Relaxed structures from a DFT study of interstitial H in GaAs (F-43m)

They can include metastable forms and reference structures, such as a clean host or a free molecule. Learned potentials proposed many of the starting structures, and made any amorphous part.

A periodic cell (As128Ga128H, charge +1), relaxed in HSE06:
257
Lattice="-11.367 11.367 11.367 11.367 -11.367 11.367 11.367 11.367 -11.367" pbc="T T T"
As 7.104 7.104 -7.106
As 12.785 7.101 -7.102
As 9.942 9.944 -7.103
Ga 11.363 5.679 -5.681
Ga 8.521 8.522 -5.68
Ga 14.201 8.497 -5.656
Ga 5.68 11.367 -5.682
Ga 11.357 11.361 -5.675
Ga 8.522 14.206 -5.682
Ga 5.683 17.048 -5.685
As 7.104 4.263 -4.263
As 12.786 4.261 -4.262
As 9.943 7.102 -4.261
As 7.104 9.947 -4.263
As 12.785 9.943 -4.259
As 4.261 12.79 -4.263
As 9.943 12.788 -4.26
As 15.63 7.09 -4.248
Ga 17.045 2.841 -2.843
Ga 8.526 5.681 -2.839
Ga 14.204 5.674 -2.833
Ga 5.683 8.531 -2.84
Ga 11.363 8.523 -2.838
Ga 2.841 11.372 -2.843
Ga 8.523 11.366 -2.84
Ga 5.683 14.208 -2.843
Ga 2.843 17.048 -2.842
As 4.288 4.321 -1.48
As 7.112 1.424 -1.425
As 12.788 1.42 -1.422
As 9.948 4.262 -1.421
As 15.628 4.258 -1.417
As 7.104 7.104 -1.421
As 12.786 7.103 -1.42
As 9.944 9.946 -1.42
As 4.263 9.951 -1.423
As 1.424 12.788 -1.417
As 7.103 12.788 -1.422
As 4.262 15.628 -1.422
As 1.42 18.468 -1.421
Ga 2.517 3.166 -0.324
Ga 17.046 -0.001 0.001
Ga 22.707 -0.003 0.022
Ga 8.537 2.839 0.002
Ga 14.207 2.84 0.001
Ga 19.876 2.848 -0.006
Ga 5.686 5.709 0.022
Ga 11.368 5.684 0.002
Ga 17.045 5.684 0
Ga 2.835 8.541 -0.006
Ga 8.526 8.527 0.002
Ga 14.206 8.525 0
Ga -0.002 11.372 0
Ga 5.684 11.371 0.001
Ga 2.843 14.21 0.001
Ga -0.001 17.048 0.002
Ga 5.685 17.046 -0.004
Ga 2.843 19.879 0.002
H 3.604 2.077 0.763
As 12.788 -1.421 1.419
As 9.952 1.42 1.422
As 15.628 1.421 1.42
As 21.29 1.421 1.42
As 1.361 4.321 1.447
As 7.112 4.267 1.417
As 12.788 4.263 1.421
As 18.465 4.264 1.422
As 4.262 7.127 1.42
As 9.948 7.106 1.42
As 15.627 7.105 1.42
As 7.106 9.95 1.42
As 1.419 9.951 1.422
As -1.422 12.79 1.42
As 4.261 12.788 1.42
As 1.419 15.628 1.421
As 7.103 15.628 1.419
As 4.263 18.464 1.422
As 1.416 21.304 1.417
As 4.489 1.194 1.647
Ga 8.546 -0.005 2.846
Ga 14.207 0.003 2.838
Ga 19.878 -0.008 2.85
Ga -0.027 2.819 2.845
Ga 11.371 2.845 2.844
Ga 17.046 2.841 2.842
Ga 2.863 5.709 2.845
Ga 8.533 5.693 2.847
Ga 14.208 5.684 2.842
Ga 0.001 8.531 2.842
Ga 5.691 8.538 2.85
Ga 11.368 8.527 2.842
Ga -2.841 11.367 2.839
Ga 2.842 11.371 2.842
Ga 8.526 11.37 2.841
Ga -0.002 14.208 2.842
Ga 5.679 14.21 2.838
Ga -2.844 17.048 2.842
Ga 2.837 17.046 2.844
Ga -0.01 19.884 2.847
Ga 2.799 -0.087 2.928
Ga 5.769 2.884 2.928
As 4.277 -1.462 4.304
As 9.955 -1.426 4.267
As 15.63 -1.414 4.255
As 1.416 1.424 4.271
As 7.145 1.406 4.303
As 12.788 1.423 4.262
As 18.467 1.422 4.265
As -1.422 4.263 4.263
As 4.258 4.267 4.271
As 9.949 4.265 4.265
As 15.628 4.263 4.262
As -4.265 7.104 4.263
As 1.42 7.104 4.263
As 7.105 7.107 4.264
As 12.788 7.106 4.262
As -1.422 9.947 4.263
As 4.261 9.95 4.265
As 9.945 9.946 4.261
As 1.419 12.788 4.262
As 7.096 12.786 4.255
As -1.423 15.629 4.262
As 4.26 15.628 4.262
Ga 8.524 -2.841 5.683
Ga 14.203 -2.827 5.668
Ga 5.687 -0.005 5.705
Ga 11.371 0.004 5.684
Ga 2.843 2.839 5.696
Ga 8.552 2.849 5.711
Ga 14.208 2.843 5.683
Ga 0.002 5.681 5.685
Ga 5.688 5.693 5.691
Ga 11.37 5.687 5.685
Ga -2.839 8.522 5.68
Ga 2.844 8.527 5.685
Ga 8.528 8.528 5.687
Ga 0.001 11.366 5.682
Ga 5.682 11.37 5.685
Ga -2.841 14.206 5.681
Ga 2.839 14.208 5.683
Ga 8.509 14.213 5.668
Ga 5.678 17.046 5.684
As 9.943 -4.261 7.102
As 15.637 -4.239 7.08
As 7.109 -1.426 7.114
As 12.789 -1.416 7.103
As 4.263 1.42 7.111
As 9.96 1.419 7.119
As -4.263 4.262 7.103
As 1.42 4.262 7.107
As 7.106 4.265 7.108
As 12.788 4.264 7.105
As -1.42 7.102 7.102
As 4.261 7.106 7.107
As 9.947 7.106 7.106
As 15.628 7.102 7.102
As -4.262 9.944 7.101
As 1.421 9.946 7.103
As 7.102 9.946 7.104
As -1.419 12.788 7.102
As 4.26 12.788 7.104
As 9.921 12.78 7.08
As 7.099 15.627 7.103
Ga 8.512 -5.675 8.517
Ga 14.192 -5.633 8.475
Ga 5.678 -2.843 8.53
Ga 11.358 -2.829 8.517
Ga 2.837 -0.003 8.529
Ga 8.525 0.004 8.53
Ga -0.001 2.839 8.527
Ga 5.685 2.845 8.529
Ga 11.375 2.845 8.534
Ga -2.84 5.679 8.521
Ga 2.843 5.684 8.527
Ga 8.527 5.687 8.529
Ga -5.679 8.517 8.516
Ga 0.003 8.523 8.521
Ga 5.683 8.527 8.527
Ga 11.369 8.523 8.528
Ga -2.834 11.361 8.516
Ga 2.841 11.366 8.524
Ga 8.518 11.366 8.527
Ga -5.681 14.186 8.499
Ga 0.001 14.206 8.525
As 9.931 -7.098 9.939
As 7.099 -4.261 9.948
As 12.78 -4.249 9.939
As 4.26 -1.421 9.947
As 9.944 -1.416 9.948
As 1.419 1.42 9.947
As 7.103 1.423 9.947
As -1.421 4.261 9.945
As 4.262 4.263 9.947
As 9.946 4.264 9.947
As -4.261 7.101 9.943
As 1.421 7.103 9.945
As 7.104 7.106 9.947
As -7.109 9.937 9.942
As -1.418 9.943 9.944
As 4.261 9.946 9.945
As 9.945 9.945 9.946
As 7.098 12.787 9.944
Ga -5.598 11.28 11.325
Ga 11.316 -5.633 11.351
Ga 8.509 -2.827 11.362
Ga -0.001 -0.001 11.367
Ga 5.679 0.003 11.366
Ga -2.842 2.841 11.365
Ga 2.843 2.84 11.366
Ga 8.525 2.843 11.367
Ga 0.008 5.674 11.363
Ga 5.683 5.684 11.367
Ga -2.815 8.497 11.36
Ga 2.841 8.525 11.365
Ga 8.522 8.524 11.369
Ga 0.004 11.364 11.363
As 9.921 -4.239 12.796
As 1.419 -1.421 12.787
As 7.096 -1.414 12.789
As -1.422 1.421 12.785
As 4.261 1.421 12.787
As 1.424 4.258 12.787
As 7.103 4.263 12.787
As -1.407 7.09 12.789
As 4.262 7.105 12.785
As 9.943 7.102 12.787
As -4.222 9.905 12.803
As 7.1 9.944 12.787
Ga 8.518 -5.686 14.209
Ga 5.682 -2.844 14.206
Ga 2.842 -0.001 14.205
Ga -0.002 2.841 14.204
Ga 5.684 2.841 14.205
Ga -2.842 5.679 14.204
Ga 2.841 5.684 14.204
Ga -5.68 8.503 14.213
Ga 0.004 8.524 14.204
Ga 5.68 8.523 14.208
As 4.261 -1.423 15.626
As 1.419 1.42 15.624
As 7.106 1.422 15.626
As -1.423 4.26 15.625
As 4.263 4.264 15.624
As -4.258 7.095 15.634
As 1.422 7.106 15.625
Ga 2.844 -2.843 17.048
Ga 0.001 -0.001 17.044
Ga 5.691 -0.008 17.037
Ga 2.835 2.848 17.035
Ga -0.009 5.692 17.037
Ga 5.683 5.681 17.044
As 4.261 1.421 18.449
As 1.42 -1.422 18.471
As 1.413 4.269 18.457
Ga -0.051 2.857 19.842
Ga 2.863 -0.003 19.866
As 1.362 1.395 21.254

A periodic cell (As128Ga128H, charge -1), relaxed in HSE06:
257
Lattice="-11.367 11.367 11.367 11.367 -11.367 11.367 11.367 11.367 -11.367" pbc="T T T"
As 12.782 9.947 -9.946
Ga 8.937 11.779 -8.114
H 9.899 12.742 -7.15
As 9.986 9.845 -7.064
Ga 11.367 5.682 -5.683
Ga 8.51 8.488 -5.677
Ga 11.35 11.359 -5.7
Ga 8.517 14.191 -5.701
As 7.104 4.266 -4.266
As 12.789 4.26 -4.262
As 18.471 4.259 -4.26
As 9.948 7.093 -4.25
As 7.104 9.947 -4.268
As 9.941 12.782 -4.257
As 4.25 12.79 -4.25
Ga 5.686 2.845 -2.846
Ga 2.844 5.687 -2.845
Ga 8.529 5.676 -2.835
Ga 14.211 5.68 -2.839
Ga 5.686 8.529 -2.849
Ga 11.376 8.527 -2.845
Ga 2.833 11.371 -2.835
Ga 8.526 11.368 -2.841
Ga 5.685 14.219 -2.845
Ga 2.838 17.054 -2.839
As 4.264 4.263 -1.425
As 9.947 4.255 -1.416
As 15.63 4.258 -1.42
As 7.104 7.104 -1.423
As 12.788 7.101 -1.419
As 4.262 9.946 -1.423
As 9.947 9.942 -1.422
As 7.099 12.789 -1.422
As 4.259 15.63 -1.419
Ga 5.681 0.002 -0.002
Ga 11.37 -0.003 0.001
Ga 8.525 2.838 0.003
Ga 14.211 2.831 0
Ga 19.877 2.849 -0.037
Ga 2.838 2.852 0.001
Ga 0.009 5.68 0.002
Ga 5.684 5.685 -0.003
Ga 11.369 5.68 0.002
Ga 17.053 5.677 0.003
Ga 2.843 8.526 -0.003
Ga 8.526 8.524 -0.002
Ga -0.005 11.367 0.003
Ga 5.681 11.369 -0.002
Ga 2.837 14.211 0.002
Ga 2.835 19.896 0.003
As 7.102 -1.418 1.424
As 4.261 1.422 1.416
As 9.947 1.418 1.422
As 15.631 1.405 1.402
As 1.431 4.273 1.428
As 7.103 4.262 1.42
As 12.79 4.26 1.421
As 18.471 4.257 1.422
As 4.27 7.112 1.419
As 9.945 7.102 1.421
As 15.629 7.102 1.421
As 1.419 9.945 1.42
As 7.107 9.949 1.418
As -1.424 12.789 1.422
As 4.26 12.787 1.421
As 1.417 15.633 1.421
As 4.26 18.471 1.421
As 18.602 -1.289 1.552
Ga 5.681 -2.843 2.843
Ga 11.37 -2.84 2.838
Ga 2.843 0.002 2.843
Ga 8.523 0.003 2.844
Ga 14.217 0.001 2.843
Ga -0.016 2.826 2.832
Ga 5.679 2.842 2.841
Ga 11.368 2.841 2.842
Ga 17.012 2.849 2.827
Ga -2.841 5.684 2.843
Ga 2.848 5.69 2.834
Ga 8.523 5.683 2.842
Ga 14.2 5.69 2.845
Ga 0 8.521 2.841
Ga 5.688 8.53 2.84
Ga 11.362 8.528 2.841
Ga -2.84 11.366 2.844
Ga 2.841 11.365 2.842
Ga 8.527 11.37 2.84
Ga -0.001 14.21 2.842
Ga 5.686 14.205 2.841
Ga 2.848 17.043 2.845
Ga -2.841 17.059 2.842
Ga 0.007 19.855 2.827
As 15.631 -1.44 4.246
As 4.261 -1.425 4.263
As 9.947 -1.42 4.26
As 1.426 1.416 4.257
As 7.101 1.423 4.264
As 12.788 1.42 4.262
As 18.369 1.461 4.303
As -1.426 4.268 4.257
As 4.262 4.265 4.262
As 9.944 4.261 4.262
As 15.617 4.276 4.264
As 1.423 7.104 4.262
As 7.104 7.105 4.263
As 12.78 7.11 4.264
As -1.42 9.944 4.264
As 4.263 9.946 4.263
As 9.943 9.948 4.263
As -4.262 12.789 4.26
As 1.419 12.787 4.262
As 7.105 12.785 4.263
As -1.422 15.63 4.262
As 4.268 15.622 4.264
As 1.433 18.46 4.264
Ga 5.686 -5.688 5.686
Ga 2.838 -2.84 5.693
Ga 8.525 -2.839 5.679
Ga 14.211 -2.842 5.673
Ga 5.679 -0.001 5.684
Ga 11.368 0.001 5.683
Ga 17.013 -0.015 5.69
Ga 2.839 2.834 5.675
Ga 8.521 2.844 5.686
Ga 14.206 2.843 5.684
Ga -5.682 5.68 5.693
Ga -0.009 5.681 5.675
Ga 5.681 5.683 5.684
Ga 11.363 5.683 5.684
Ga -2.843 8.521 5.684
Ga 2.841 8.523 5.684
Ga 8.521 8.527 5.686
Ga -5.681 11.367 5.679
Ga 0.002 11.364 5.686
Ga 5.685 11.364 5.686
Ga -2.841 14.21 5.682
Ga 2.841 14.205 5.684
As 12.789 -7.103 7.102
As 4.264 -4.266 7.105
As 9.947 -4.257 7.097
As 15.63 -4.262 7.1
As 1.43 -1.413 7.114
As 7.103 -1.421 7.104
As 12.79 -1.42 7.101
As 4.262 1.421 7.107
As 9.944 1.42 7.103
As -4.255 4.272 7.114
As 1.414 4.256 7.098
As 7.104 4.267 7.108
As 12.785 4.264 7.105
As -1.422 7.104 7.107
As 4.261 7.103 7.105
As 9.943 7.102 7.103
As -4.264 9.945 7.103
As 1.424 9.946 7.108
As 7.102 9.945 7.109
As 12.784 9.947 7.107
As -1.422 12.787 7.103
As 4.26 12.785 7.103
Ga 11.367 -8.524 8.523
Ga 8.528 -5.677 8.517
Ga 5.684 -2.845 8.527
Ga 11.369 -2.839 8.521
Ga 2.848 -0.007 8.532
Ga 8.523 0 8.525
Ga -0.009 2.834 8.523
Ga 5.681 2.842 8.525
Ga 11.363 2.843 8.525
Ga -2.85 5.69 8.532
Ga 2.835 5.677 8.518
Ga 8.518 5.693 8.535
Ga -5.687 8.526 8.527
Ga 0 8.523 8.525
Ga 5.679 8.522 8.535
Ga 11.356 8.525 8.528
Ga -8.519 11.371 8.517
Ga -2.842 11.366 8.524
Ga 2.851 11.36 8.535
Ga 8.526 11.368 8.533
Ga 0 14.205 8.525
Ga 5.683 14.198 8.528
As 9.947 -7.092 9.934
As 7.104 -4.265 9.946
As 12.788 -4.261 9.943
As 9.945 -1.421 9.944
As 1.423 1.421 9.946
As 7.104 1.421 9.947
As -1.422 4.265 9.946
As 4.261 4.264 9.945
As 9.943 4.262 9.944
As 1.421 7.103 9.945
As 12.783 7.105 9.947
As -7.107 9.947 9.946
As -1.421 9.946 9.947
As 9.93 9.927 9.948
As -9.934 12.79 9.934
As -4.263 12.788 9.944
As 1.419 12.785 9.944
As 7.085 12.772 9.948
As 4.27 -1.423 9.953
As 12.78 1.422 9.952
As -4.265 7.112 9.953
As 7.108 7.117 9.958
As 4.274 9.951 9.958
Ga 11.374 11.352 11.33
Ga 2.843 -2.845 11.368
Ga 8.526 -2.844 11.366
Ga 0 0 11.362
Ga 5.688 -0.001 11.372
Ga -2.843 2.842 11.362
Ga 2.841 2.842 11.365
Ga 8.522 2.845 11.368
Ga -5.687 5.685 11.367
Ga 0 5.683 11.365
Ga 5.679 5.693 11.363
Ga 11.356 5.687 11.367
Ga -2.843 8.53 11.371
Ga 2.851 8.522 11.363
Ga 8.457 8.584 11.425
Ga 5.742 11.299 11.425
As 9.986 -9.906 12.686
As 9.946 -4.264 12.783
As 1.42 -1.421 12.786
As 7.107 -1.423 12.791
As -1.42 1.423 12.785
As 4.263 1.421 12.788
As -4.264 4.262 12.786
As 1.425 4.267 12.788
As 7.102 4.268 12.786
As -1.421 7.105 12.788
As 4.275 7.117 12.792
As 9.929 7.107 12.769
As 1.425 9.945 12.786
Ga 5.742 8.584 14.141
Ga 5.682 -2.844 14.21
Ga 2.841 0.001 14.207
Ga 0.002 2.844 14.205
Ga 5.685 2.845 14.205
Ga -2.842 5.683 14.207
Ga 2.851 5.693 14.202
As 7.099 -4.264 15.63
As 4.26 -1.421 15.629
As 1.419 1.42 15.628
As -1.422 4.261 15.628
As 4.26 4.262 15.626
As -4.263 7.102 15.629
As 1.42 7.102 15.626
As 7.085 7.107 15.613
Ga 2.841 2.843 17.046
Ga 0.001 5.683 17.046
Ga 5.683 5.687 17.04
Ga 2.837 -2.839 17.053
Ga -0.001 0.001 17.052
Ga -2.842 2.841 17.052
As 4.259 -4.261 18.472
As -1.422 1.42 18.472
As 4.268 1.423 18.464

A periodic cell (As128Ga128H, charge +1), relaxed in DD-r2SCAN (8.6% exact exchange):
257
Lattice="-11.3152 11.3152 11.3152 11.3152 -11.3152 11.3152 11.3152 11.3152 -11.3152" pbc="T T T"
As 7.072 7.072 -7.073
As 12.727 7.068 -7.069
As 9.897 9.899 -7.07
As 7.068 12.73 -7.069
Ga 11.311 5.653 -5.655
Ga 8.483 8.483 -5.654
Ga 5.654 11.315 -5.655
Ga 8.484 14.141 -5.656
Ga 5.658 16.97 -5.659
Ga 14.136 8.459 -5.63
Ga 11.306 11.309 -5.649
As 7.072 4.243 -4.243
As 12.728 4.242 -4.242
As 9.899 7.07 -4.241
As 15.559 7.057 -4.228
As 7.072 9.902 -4.243
As 12.727 9.898 -4.239
As 4.243 12.731 -4.243
As 9.898 12.73 -4.24
As 4.243 18.384 -4.245
Ga 16.968 2.828 -2.829
Ga 14.14 5.649 -2.82
Ga 8.488 5.655 -2.826
Ga 5.658 8.492 -2.826
Ga 11.311 8.484 -2.825
Ga 2.829 11.32 -2.829
Ga 8.484 11.314 -2.826
Ga 5.658 14.143 -2.829
Ga 2.831 16.97 -2.829
As 4.268 4.299 -1.47
As 7.08 1.418 -1.418
As 12.73 1.414 -1.415
As 9.903 4.243 -1.414
As 15.557 4.239 -1.41
As 7.073 7.072 -1.414
As 12.728 7.071 -1.413
As 4.244 9.906 -1.415
As 9.899 9.9 -1.413
As 1.418 12.73 -1.41
As 7.071 12.73 -1.414
As 4.243 15.557 -1.415
As 1.414 18.384 -1.414
Ga 2.513 3.144 -0.314
Ga 16.969 -0.001 0.002
Ga 22.605 -0.004 0.022
Ga 8.499 2.827 0.002
Ga 14.143 2.827 0.002
Ga 19.786 2.834 -0.005
Ga 5.66 5.683 0.022
Ga 11.317 5.658 0.003
Ga 16.968 5.658 0.001
Ga 2.823 8.502 -0.005
Ga 8.487 8.488 0.003
Ga 14.142 8.486 0.001
Ga -0.001 11.32 0.001
Ga 5.658 11.319 0.002
Ga 2.83 14.145 0.002
Ga -0.001 16.97 0.003
Ga 5.66 16.968 -0.003
Ga 2.83 19.788 0.002
H 3.584 2.072 0.755
As 12.731 -1.414 1.413
As 9.907 1.413 1.416
As 15.557 1.415 1.414
As 21.194 1.414 1.415
As 7.08 4.248 1.411
As 12.73 4.244 1.415
As 18.382 4.244 1.416
As 1.358 4.299 1.441
As 4.243 7.094 1.415
As 9.903 7.074 1.415
As 1.413 9.906 1.416
As 7.074 9.904 1.414
As -1.415 12.731 1.415
As 4.242 12.73 1.414
As 1.413 15.557 1.415
As 7.071 15.557 1.413
As -1.417 18.384 1.415
As 4.244 18.38 1.416
As 1.41 21.207 1.411
As 4.467 1.19 1.639
Ga 8.507 -0.005 2.834
Ga 14.142 0.003 2.826
Ga 19.788 -0.008 2.837
Ga -0.026 2.807 2.832
Ga 11.319 2.832 2.832
Ga 16.969 2.827 2.83
Ga 2.85 5.683 2.832
Ga 8.494 5.667 2.835
Ga 14.144 5.658 2.83
Ga 0.002 8.492 2.83
Ga 5.665 8.499 2.837
Ga 11.317 8.488 2.83
Ga -2.827 11.315 2.826
Ga 2.83 11.319 2.83
Ga 8.488 11.318 2.829
Ga -0.001 14.143 2.83
Ga 5.654 14.145 2.826
Ga -2.831 16.97 2.83
Ga 2.825 16.968 2.832
Ga -0.01 19.793 2.835
Ga 2.786 -0.085 2.914
Ga 5.742 2.871 2.914
As 9.909 -1.419 4.248
As 15.559 -1.408 4.237
As 12.731 1.416 4.243
As -1.415 4.243 4.245
As 9.904 4.245 4.246
As 15.557 4.243 4.243
As -4.245 7.072 4.244
As 1.414 7.072 4.245
As 7.073 7.075 4.245
As 12.73 7.073 4.244
As -1.415 9.902 4.244
As 4.242 9.904 4.246
As 9.901 9.9 4.242
As -4.242 12.73 4.24
As 1.413 12.73 4.243
As 7.065 12.728 4.237
As -1.416 15.557 4.244
As 4.241 15.557 4.243
As 4.257 -1.455 4.284
As 1.41 1.418 4.252
As 7.112 1.4 4.284
As 4.239 4.247 4.252
Ga 14.139 -2.815 5.644
Ga 8.472 14.148 5.644
Ga 8.485 -2.828 5.657
Ga 5.662 -0.005 5.679
Ga 11.319 0.004 5.659
Ga 2.83 2.827 5.671
Ga 8.513 2.836 5.685
Ga 14.144 2.83 5.658
Ga 0.002 5.655 5.66
Ga 5.663 5.667 5.666
Ga 11.319 5.661 5.66
Ga -2.826 8.483 5.655
Ga 2.831 8.488 5.659
Ga 8.489 8.489 5.661
Ga 0.002 11.314 5.656
Ga 5.657 11.318 5.66
Ga -2.828 14.141 5.656
Ga 2.827 14.143 5.658
Ga 5.653 16.968 5.659
As 15.566 -4.221 7.05
As 9.878 12.721 7.05
As 9.898 -4.241 7.07
As 7.076 -1.419 7.081
As 12.731 -1.41 7.071
As 4.244 1.413 7.079
As 9.915 1.413 7.087
As -4.243 4.242 7.071
As 1.414 4.243 7.075
As 7.074 4.245 7.076
As 12.73 4.244 7.073
As -1.413 7.07 7.071
As 4.243 7.074 7.075
As 9.902 7.074 7.074
As -4.242 9.899 7.069
As 1.415 9.9 7.071
As 7.07 9.9 7.073
As -1.412 12.73 7.07
As 4.241 12.73 7.072
As 7.067 15.556 7.071
Ga 14.128 -5.609 8.438
Ga 8.473 -5.65 8.478
Ga 5.653 -2.83 8.491
Ga 11.307 -2.816 8.478
Ga 2.825 -0.003 8.491
Ga 8.487 0.004 8.491
Ga -0.001 2.826 8.489
Ga 5.66 2.832 8.491
Ga 11.324 2.832 8.496
Ga -2.827 5.654 8.483
Ga 2.831 5.658 8.489
Ga 8.488 5.661 8.491
Ga -5.652 8.478 8.478
Ga 0.003 8.484 8.483
Ga 5.658 8.488 8.489
Ga 11.317 8.484 8.489
Ga -2.821 11.309 8.478
Ga 2.829 11.314 8.486
Ga 8.48 11.314 8.489
Ga -5.655 14.123 8.462
Ga 0.002 14.141 8.486
As 9.886 -7.066 9.895
As 7.067 -4.242 9.903
As 12.723 -4.229 9.895
As 4.241 -1.414 9.903
As 9.899 -1.41 9.903
As 1.413 1.414 9.902
As 7.071 1.416 9.903
As -1.414 4.242 9.9
As 4.243 4.244 9.902
As 9.901 4.244 9.902
As -4.241 7.068 9.899
As 1.415 7.071 9.9
As 7.072 7.073 9.902
As -7.076 9.892 9.897
As -1.411 9.898 9.899
As 4.242 9.901 9.901
As 9.9 9.9 9.901
As 7.066 12.728 9.9
Ga 11.266 -5.609 11.3
Ga 8.472 -2.815 11.311
Ga -0.001 -0.001 11.316
Ga 5.654 0.003 11.314
Ga -2.829 2.828 11.314
Ga 2.83 2.827 11.315
Ga 8.486 2.83 11.316
Ga 0.008 5.649 11.312
Ga 5.658 5.658 11.316
Ga -2.802 8.459 11.309
Ga 2.829 8.486 11.314
Ga 8.484 8.485 11.318
Ga -5.573 11.23 11.273
Ga 0.004 11.313 11.312
As 4.241 -4.243 12.73
As 9.878 -4.221 12.738
As 1.414 -1.414 12.729
As 7.065 -1.408 12.731
As -1.415 1.414 12.728
As 4.242 1.415 12.729
As 1.418 4.239 12.729
As 7.071 4.243 12.729
As -1.4 7.057 12.732
As 4.242 7.072 12.728
As -4.203 9.86 12.744
As 7.068 9.898 12.729
Ga 8.48 -5.66 14.145
Ga 5.657 -2.831 14.142
Ga 2.829 -0.001 14.141
Ga -0.001 2.828 14.14
Ga 5.658 2.827 14.141
Ga -2.828 5.653 14.14
Ga 2.829 5.658 14.14
Ga -5.654 8.465 14.149
Ga 0.004 8.485 14.14
Ga 5.654 8.484 14.144
As 4.242 -1.417 15.555
As 1.413 1.413 15.554
As -1.416 4.241 15.554
As 4.244 4.244 15.554
As -4.239 7.063 15.564
As 1.416 7.073 15.554
Ga 2.831 -2.83 16.971
Ga 0.002 -0.001 16.967
Ga 5.665 -0.008 16.96
Ga 2.823 2.834 16.958
Ga -0.009 5.666 16.961
Ga 5.658 5.655 16.967
As 1.414 -1.416 18.387
As 4.243 1.414 18.366
As 1.408 4.249 18.374
Ga 2.85 -0.003 19.777
Ga -0.049 2.845 19.753
As 1.358 1.389 21.16
